Relaxed crystal structures

EuZr(BO3)2 (R-3), relaxed in r2SCAN:
{"group": "R-3", "cell": {"a": 5.042, "c": 16.606}, "sites": [["Eu", "3a", 0, 0, 0], ["Zr", "3b", 0, 0, 0.5], ["B", "6c", 0, 0, 0.2406], ["O", "18f", 0.2424, -0.0528, 0.2416]]}

EuZrSiO5 (C2/c), relaxed in r2SCAN:
{"group": "C2/c", "cell": {"a": 6.86, "b": 9.181, "c": 7.429, "beta": 113.49}, "sites": [["Eu", "4e", 0, 0.1643, 0.25], ["Zr", "4b", 0.5, 0, 0.5], ["Si", "4e", 0, 0.1823, 0.75], ["O", "4e", 0.5, 0.0804, 0.75], ["O", "8f", 0.1779, 0.073, 0.9042], ["O", "8f", 0.401, 0.2147, 0.3742]]}

EuZr(BO3)2 (R-3c), relaxed in r2SCAN:
{"group": "R-3c", "cell": {"a": 5.025, "c": 33.473}, "sites": [["Eu", "6a", 0, 0, 0.25], ["Zr", "6b", 0, 0, 0], ["B", "12c", 0, 0, 0.13], ["O", "36f", 0.2446, -0.0508, 0.1294]]}

CaEuZr2O6 (Pmn21), relaxed in r2SCAN:
{"group": "Pmn2_1", "cell": {"a": 8.085, "b": 5.814, "c": 5.661}, "sites": [["Eu", "2a", 0, 0.7945, 0.488], ["Ca", "2a", 0, 0.3035, 0.0151], ["Zr", "4b", 0.7492, 0.7514, -0.0002], ["O", "2a", 0, 0.2216, 0.6086], ["O", "2a", 0, 0.7123, 0.9103], ["O", "4b", 0.3049, 0.9505, 0.6979], ["O", "4b", 0.1988, 0.5383, 0.2897]]}

EuZr(BO3)2 (P63/m), relaxed in r2SCAN:
{"group": "P6_3/m", "cell": {"a": 5.018, "c": 11.227}, "sites": [["Eu", "2c", "1/3", "2/3", 0.25], ["Zr", "2b", 0, 0, 0], ["B", "4f", "2/3", "1/3", 0.1082], ["O", "12i", 0.9134, 0.2856, 0.1106]]}

EuZr(BO3)2 (P21/m), relaxed in r2SCAN:
{"group": "P2_1/m", "cell": {"a": 7.519, "b": 5.148, "c": 6.129, "beta": 106.82}, "sites": [["Eu", "2e", 0.1365, 0.25, 0.2725], ["Zr", "2e", 0.6267, 0.25, 0.1954], ["B", "2e", 0.1001, 0.25, 0.751], ["B", "2e", 0.6058, 0.25, 0.7373], ["O", "2e", 0.9678, 0.25, 0.8578], ["O", "4f", 0.1687, 0.4784, 0.6855], ["O", "2e", 0.5957, 0.25, 0.517], ["O", "4f", 0.6065, 0.4731, 0.8666]]}

EuZr(BO3)2 (P-31c), relaxed in r2SCAN:
{"group": "P-31c", "cell": {"a": 5.037, "c": 11.142}, "sites": [["Eu", "2c", "1/3", "2/3", 0.25], ["Zr", "2b", 0, 0, 0], ["B", "4f", "2/3", "1/3", 0.1089], ["O", "12i", 0.9106, 0.2827, 0.1113]]}
